Relaxed point defects in Mg2InSbN4 (Pmn21)

Each is one defect in a periodic cell, named by the atoms that it adds and removes. Nearby atoms may have rearranged, and its site needn't be the most stable one. Unless it was free, the lattice is the bulk crystal's, which may come from another functional.

One interstitial N atom (In8Mg16N33Sb8, net moment 1 μB), relaxed in r2SCAN with the lattice free:
65
Lattice="6.8819 5.9609 5.4889 -6.8846 5.9667 5.486 -6.8796 -5.976 5.5022" pbc="T T T"
Mg -1.747 -0.989 2.732
In -0.102 2.033 2.716
N -3.462 -2.064 3.3
N -1.839 0.987 3.394
In -3.468 -1.968 5.469
Mg -5.217 0.998 5.467
Mg -1.738 0.996 5.491
In -3.469 3.954 5.497
Sb -0.026 3.996 5.48
In 3.412 3.964 5.5
N -6.91 -3.899 6.045
N -5.301 -0.999 6.125
N -1.64 -0.997 6.135
N -6.9 2.106 6.091
N -0.024 2.076 6.051
N -5.28 4.976 6.13
N 1.592 4.974 6.137
N 5.236 4.973 6.117
N -3.474 1.901 6.204
N -1.649 4.975 6.153
In 0.196 8.084 8.136
Mg -5.219 -0.983 8.235
Mg -1.755 -1.024 8.237
Sb -3.476 1.924 8.2
In -0.016 1.922 8.225
Mg -1.723 4.819 8.249
Mg -5.17 4.98 8.233
Mg 1.681 4.973 8.244
Sb 3.463 7.934 8.198
Sb -3.678 7.999 8.159
Mg -8.637 -1.004 8.274
In -6.899 2.016 8.261
N -10.341 -2.093 8.816
N -3.498 -2.058 8.807
N -3.479 3.827 8.787
N -8.729 1.004 8.88
N -5.098 0.979 8.882
N -1.858 0.956 8.869
N -6.906 4.066 8.942
N -5.236 6.988 8.851
N 1.879 6.964 8.867
N -6.919 -1.915 8.988
N 0.009 3.933 8.95
N -2.431 6.681 9.096
N -1.089 6.714 9.065
Sb -6.902 4.026 10.93
Sb -0.028 3.972 10.941
Mg -12.09 0.982 10.968
Mg -8.621 0.996 10.992
Mg -5.174 0.982 10.973
Mg -1.741 0.984 10.966
In -3.458 3.961 10.962
Mg -5.184 6.968 10.96
Sb -0.022 9.965 10.963
Mg -1.71 6.9 11.126
N -6.891 2.101 11.492
N -5.278 4.973 11.616
N -10.366 1.94 11.678
N -3.456 1.914 11.702
N -1.639 4.9 11.678
N -3.461 7.892 11.719
Mg -5.147 4.975 13.726
Sb -3.469 7.945 13.713
N -5.065 6.939 14.37
N -6.89 4.081 14.462
